Relaxed crystal structures

Na3Mn2P3 (R-3m), relaxed in r2SCAN:
{"group": "R-3m", "cell": {"a": 3.773, "c": 45.099}, "sites": [["Na", "3a", 0, 0, 0], ["Na", "6c", 0, 0, 0.2604], ["Mn", "6c", 0, 0, 0.1377], ["P", "3b", 0, 0, 0.5], ["P", "6c", 0, 0, 0.446]]}

Na3Mn2P3 (Cmcm), relaxed in r2SCAN:
{"group": "Cmcm", "cell": {"a": 4.237, "b": 10.298, "c": 13.423}, "sites": [["Na", "8f", 0, 0.4211, 0.1307], ["Na", "4c", 0, 0.1125, 0.25], ["Mn", "8f", 0, 0.7178, 0.08], ["P", "8f", 0, 0.1008, 0.0351], ["P", "4c", 0, 0.7952, 0.25]]}

Na3Mn2P3 (Imma), relaxed in r2SCAN:
{"group": "Imma", "cell": {"a": 11.409, "b": 5.609, "c": 9.855}, "sites": [["Na", "4e", 0, 0.25, 0.7474], ["Na", "8i", 0.1525, 0.25, 0.365], ["Mn", "8f", 0.1292, 0, 0], ["P", "4e", 0, 0.25, 0.1348], ["P", "8i", 0.261, 0.25, 0.8636]]}

Na3Mn2P3 (P21), relaxed in r2SCAN:
{"group": "P2_1", "cell": {"a": 5.755, "b": 5.691, "c": 19.369, "beta": 95.37}, "sites": [["P", "2a", 0.2072, 0.895, 0.0289], ["P", "2a", 0.9277, 0.6304, 0.0558], ["Na", "2a", 0.3828, 0.4256, 0.0544], ["Na", "2a", 0.8641, 0.1052, 0.1001], ["Na", "2a", 0.912, 0.5456, 0.1995], ["Na", "2a", 0.3878, -0.0052, 0.1922], ["P", "2a", 0.9184, 0.0285, 0.2505], ["P", "2a", 0.424, 0.5192, 0.2502], ["Mn", "2a", 0.693, 0.2741, 0.323], ["Mn", "2a", 0.195, 0.2741, 0.3225], ["Mn", "2a", 0.6927, 0.7743, 0.3229], ["Mn", "2a", 0.1954, 0.7741, 0.3228], ["P", "2a", 0.9673, 0.5249, 0.3949], ["P", "2a", 0.4663, 0.0238, 0.3954], ["Na", "2a", 0.9843, 0.0246, 0.4502], ["Na", "2a", 0.484, 0.5239, 0.4501]]}

Na3Mn2P3 (P-1), relaxed in r2SCAN:
{"group": "P-1", "cell": {"a": 5.769, "b": 5.702, "c": 38.117, "alpha": 89.13, "beta": 93.5, "gamma": 90.69}, "sites": [["P", "2i", 0.4307, 0.9072, 0.0779], ["P", "2i", 0.1606, 0.6436, 0.0951], ["P", "2i", 0.0246, 0.3946, 0.0546], ["P", "2i", 0.2935, 0.1576, 0.0356], ["Na", "2i", 0.5954, 0.4256, 0.0902], ["Na", "2i", 0.0896, 0.1074, 0.1181], ["Na", "2i", 0.8532, 0.8864, 0.0422], ["Na", "2i", 0.2972, 0.6728, 0.0079], ["Na", "2i", 0.1221, 0.5523, 0.168], ["Na", "2i", 0.6019, 1.0032, 0.1647], ["P", "2i", 0.1248, 0.0333, 0.1941], ["P", "2i", 0.6294, 0.5247, 0.1942], ["Mn", "2i", 0.3928, 0.2757, 0.2309], ["Mn", "2i", 0.8907, 0.2756, 0.2306], ["Mn", "2i", 0.8908, 0.7758, 0.231], ["Mn", "2i", 0.393, 0.7756, 0.2307], ["P", "2i", 0.1569, 0.5228, 0.2673], ["P", "2i", 0.6562, 0.0218, 0.2675], ["Na", "2i", 0.1678, 0.0198, 0.2953], ["Na", "2i", 0.6677, 0.5193, 0.2953], ["Na", "2i", 0.1881, 0.515, 0.3457], ["Na", "2i", 0.688, 0.0145, 0.3458], ["P", "2i", 0.1992, 0.0121, 0.3737], ["P", "2i", 0.6993, 0.512, 0.3737], ["Mn", "2i", 0.464, 0.2585, 0.4105], ["Mn", "2i", 0.9639, 0.2586, 0.4101], ["Mn", "2i", 0.964, 0.7585, 0.4105], ["Mn", "2i", 0.4638, 0.7586, 0.4101], ["P", "2i", 0.2286, 0.5051, 0.4468], ["P", "2i", 0.7286, 0.005, 0.4468], ["Na", "2i", 0.2398, 0.0024, 0.4748], ["Na", "2i", 0.7398, 0.5024, 0.4748]]}

Na3Mn2P3 (Pmma), relaxed in r2SCAN:
{"group": "Pmma", "cell": {"a": 5.595, "b": 7.995, "c": 6.885}, "sites": [["Na", "2e", 0.25, 0, 0.6467], ["Na", "4k", 0.25, 0.3215, 0.3623], ["Mn", "4g", 0, 0.1906, 0], ["P", "2e", 0.25, 0, 0.1956], ["P", "4k", 0.25, 0.3588, 0.7861]]}

Na3Mn2P3 (P21/m), relaxed in r2SCAN:
{"group": "P2_1/m", "cell": {"a": 11.675, "b": 3.978, "c": 7.883, "beta": 114.55}, "sites": [["Mn", "2e", 0.9217, 0.75, 0.0224], ["Mn", "2e", 0.7646, 0.25, 0.0684], ["P", "2e", 0.8434, 0.25, 0.8261], ["P", "2e", 0.8343, 0.75, 0.2476], ["P", "2e", 0.5331, 0.25, 0.9602], ["Na", "2e", 0.0463, 0.25, 0.3575], ["Na", "2e", 0.6346, 0.75, 0.7561], ["Na", "2e", 0.6974, 0.25, 0.3826]]}

Na3Zn2P3 (Imma), no spin, relaxed in r2SCAN:
{"group": "Imma", "cell": {"a": 11.395, "b": 5.595, "c": 9.901}, "sites": [["Na", "4e", 0, 0.25, 0.7552], ["Na", "8i", 0.1518, 0.25, 0.3685], ["Zn", "8f", 0.1319, 0, 0], ["P", "4e", 0, 0.25, 0.1397], ["P", "8i", 0.266, 0.25, 0.8614]]}

Na3Zn2P3 (P-1), no spin, relaxed in r2SCAN:
{"group": "P-1", "cell": {"a": 5.766, "b": 5.648, "c": 38.251, "alpha": 89.12, "beta": 93.41, "gamma": 90.75}, "sites": [["P", "2i", 0.4309, 0.908, 0.0779], ["P", "2i", 0.1595, 0.643, 0.0951], ["P", "2i", 0.0233, 0.3955, 0.0544], ["P", "2i", 0.2937, 0.1577, 0.0355], ["Na", "2i", 0.5964, 0.4263, 0.0907], ["Na", "2i", 0.0893, 0.1101, 0.1176], ["Na", "2i", 0.8525, 0.887, 0.0421], ["Na", "2i", 0.2982, 0.6722, 0.008], ["Na", "2i", 0.1254, 0.553, 0.1684], ["Na", "2i", 0.6024, 1.0053, 0.165], ["P", "2i", 0.1256, 0.0352, 0.1928], ["P", "2i", 0.6314, 0.5235, 0.192], ["Zn", "2i", 0.3953, 0.2771, 0.2303], ["Zn", "2i", 0.8919, 0.2776, 0.2307], ["Zn", "2i", 0.8911, 0.775, 0.2304], ["Zn", "2i", 0.3963, 0.7749, 0.2307], ["P", "2i", 0.1596, 0.5243, 0.2685], ["P", "2i", 0.6582, 0.0215, 0.2685], ["Na", "2i", 0.1689, 0.0207, 0.2942], ["Na", "2i", 0.6691, 0.5197, 0.2945], ["Na", "2i", 0.1898, 0.5157, 0.3463], ["Na", "2i", 0.6893, 0.0145, 0.3464], ["P", "2i", 0.1997, 0.0128, 0.3722], ["P", "2i", 0.6998, 0.5124, 0.3722], ["Zn", "2i", 0.4646, 0.2589, 0.4101], ["Zn", "2i", 0.9648, 0.2588, 0.4103], ["Zn", "2i", 0.9647, 0.7589, 0.4101], ["Zn", "2i", 0.4646, 0.7589, 0.4103], ["P", "2i", 0.2296, 0.5052, 0.4481], ["P", "2i", 0.7296, 0.0051, 0.4481], ["Na", "2i", 0.2398, 0.0026, 0.474], ["Na", "2i", 0.7398, 0.5025, 0.474]]}

Na3Mn2P3 (P21/c), relaxed in r2SCAN:
{"group": "P2_1/c", "cell": {"a": 19.338, "b": 5.692, "c": 11.379, "beta": 98.46}, "sites": [["Na", "4e", 0.0504, 0.2479, 0.2627], ["Na", "4e", 0.0504, 0.7493, 0.5125], ["Na", "4e", 0.306, 0.2284, 0.5859], ["Na", "4e", 0.3059, 0.7284, 0.3171], ["Na", "4e", 0.4194, 0.1467, 0.3779], ["Na", "4e", 0.4194, 0.6468, 0.5816], ["Mn", "4e", 0.1792, 0.5002, 0.6698], ["Mn", "4e", 0.1795, 0.0002, 0.6699], ["Mn", "4e", 0.1791, 0.0046, 0.9197], ["Mn", "4e", 0.1791, 0.5046, 0.9199], ["P", "4e", 0.1059, 0.248, 0.5269], ["P", "4e", 0.106, 0.7476, 0.2761], ["P", "4e", 0.2531, 0.243, 0.3157], ["P", "4e", 0.2531, 0.7432, 0.5608], ["P", "4e", 0.4542, 0.1313, 0.6623], ["P", "4e", 0.4542, 0.6311, 0.3147]]}
